Relaxed structures: BaLaF5

In BaLaF5, every F atom was replaced by H, Cl or I. Each began in the structure of BaLaF5, and the atoms and the lattice relaxed within its symmetry.

BaLaH5 (C2/c), unstable to distortion according to a learned potential, relaxed in PBEsol:
{"group": "C2/c", "cell": {"a": 4.278, "b": 16.502, "c": 6.108, "beta": 91.07}, "sites": [["Ba", "4e", 0, 0.18, 0.75], ["H", "4e", 0, 0.1382, 0.25], ["H", "8f", 0.0067, 0.3146, 0.5117], ["H", "8f", 0.2319, 0.4565, 0.0949], ["La", "4e", 0, 0.426, 0.75]]}

BaLaH5 (C2/c), unstable to distortion according to a learned potential, relaxed in r2SCAN:
{"group": "C2/c", "cell": {"a": 4.418, "b": 16.741, "c": 6.148, "beta": 91.81}, "sites": [["Ba", "4e", 0, 0.178, 0.75], ["H", "4e", 0, 0.1314, 0.25], ["H", "8f", 0.0077, 0.314, 0.5098], ["H", "8f", 0.225, 0.4586, 0.0961], ["La", "4e", 0, 0.4255, 0.75]]}

BaLaCl5 (C2/c), relaxed in HSE06:
{"group": "C2/c", "cell": {"a": 5.578, "b": 19.862, "c": 7.075, "beta": 93.67}, "sites": [["Ba", "4e", 0, 0.1755, 0.75], ["Cl", "4e", 0, 0.1274, 0.25], ["Cl", "8f", 0.0054, 0.3084, 0.4961], ["Cl", "8f", 0.2434, 0.4632, 0.1042], ["La", "4e", 0, 0.4226, 0.75]]}

BaLaCl5 (C2/c), relaxed in PBEsol:
{"group": "C2/c", "cell": {"a": 5.501, "b": 19.534, "c": 6.916, "beta": 93.3}, "sites": [["Ba", "4e", 0, 0.175, 0.75], ["Cl", "4e", 0, 0.1295, 0.25], ["Cl", "8f", 0.0061, 0.3074, 0.4929], ["Cl", "8f", 0.2474, 0.4634, 0.105], ["La", "4e", 0, 0.4218, 0.75]]}

BaLaCl5 (C2/c), relaxed in r2SCAN:
{"group": "C2/c", "cell": {"a": 5.59, "b": 19.81, "c": 7.027, "beta": 93.28}, "sites": [["Ba", "4e", 0, 0.175, 0.75], ["Cl", "4e", 0, 0.1292, 0.25], ["Cl", "8f", 0.006, 0.3079, 0.4937], ["Cl", "8f", 0.246, 0.4637, 0.1045], ["La", "4e", 0, 0.4219, 0.75]]}

BaLaI5 (C2/c), relaxed in HSE06:
{"group": "C2/c", "cell": {"a": 6.431, "b": 22.352, "c": 7.973, "beta": 94.04}, "sites": [["Ba", "4e", 0, 0.1741, 0.75], ["I", "4e", 0, 0.13, 0.25], ["I", "8f", 0.0016, 0.3066, 0.4943], ["I", "8f", 0.2468, 0.4645, 0.1031], ["La", "4e", 0, 0.4213, 0.75]]}

BaLaI5 (C2/c), relaxed in PBEsol:
{"group": "C2/c", "cell": {"a": 6.306, "b": 21.916, "c": 7.797, "beta": 93.41}, "sites": [["Ba", "4e", 0, 0.1734, 0.75], ["I", "4e", 0, 0.1321, 0.25], ["I", "8f", 0.003, 0.3056, 0.4911], ["I", "8f", 0.2495, 0.0353, 0.8966], ["La", "4e", 0, 0.4205, 0.75]]}
